Relaxed crystal structures

Li7Sr2CuN4 (Imm2), relaxed in r2SCAN:
{"group": "Imm2", "cell": {"a": 3.706, "b": 3.812, "c": 27.113}, "sites": [["Li", "2a", 0, 0, 0], ["Li", "2a", 0, 0, 0.1464], ["Li", "2a", 0, 0, 0.4693], ["Li", "2a", 0, 0, 0.6741], ["Li", "2b", 0, 0.5, 0.3954], ["Li", "2b", 0, 0.5, 0.7171], ["Li", "2b", 0, 0.5, 0.926], ["Sr", "2a", 0, 0, 0.5724], ["Sr", "2b", 0, 0.5, 0.8227], ["Cu", "2b", 0, 0.5, 0.2503], ["N", "2a", 0, 0, 0.3908], ["N", "2a", 0, 0, 0.7528], ["N", "2b", 0, 0.5, 0.0034], ["N", "2b", 0, 0.5, 0.6398]]}

Sr3Be4N4Te (I4/mcm), relaxed in r2SCAN:
{"group": "I4/mcm", "cell": {"a": 5.621, "c": 22.998}, "sites": [["Sr", "4a", 0, 0, 0.25], ["Sr", "8f", 0, 0, 0.0852], ["Te", "4d", 0, 0.5, 0], ["Be", "16l", 0.1267, 0.6267, 0.1677], ["N", "16l", 0.3315, 0.8315, 0.1678]]}

Sr3Be4N4Te (P4/nbm), relaxed in r2SCAN:
{"group": "P4/nbm", "origin": 1, "cell": {"a": 5.622, "c": 11.494}, "sites": [["Sr", "2a", 0, 0, 0], ["Sr", "4g", 0, 0, 0.3296], ["Te", "2d", 0, 0.5, 0.5], ["Be", "8m", 0.1266, 0.6266, 0.1647], ["N", "8m", 0.3314, 0.8314, 0.1645]]}

Sr3Be4N4Te (P4/nbm), relaxed in r2SCAN:
{"group": "P4/nbm", "origin": 1, "cell": {"a": 5.621, "c": 23.127}, "sites": [["Sr", "2a", 0, 0, 0], ["Sr", "4g", 0, 0, 0.1633], ["Sr", "4g", 0, 0, 0.3271], ["Sr", "2b", 0, 0, 0.5], ["Te", "4h", 0, 0.5, 0.412], ["Be", "8m", 0.1269, 0.6269, 0.0816], ["N", "8m", 0.3322, 0.8322, 0.0816], ["Be", "8m", 0.3734, 0.8734, 0.2451], ["N", "8m", 0.1686, 0.6686, 0.245]]}
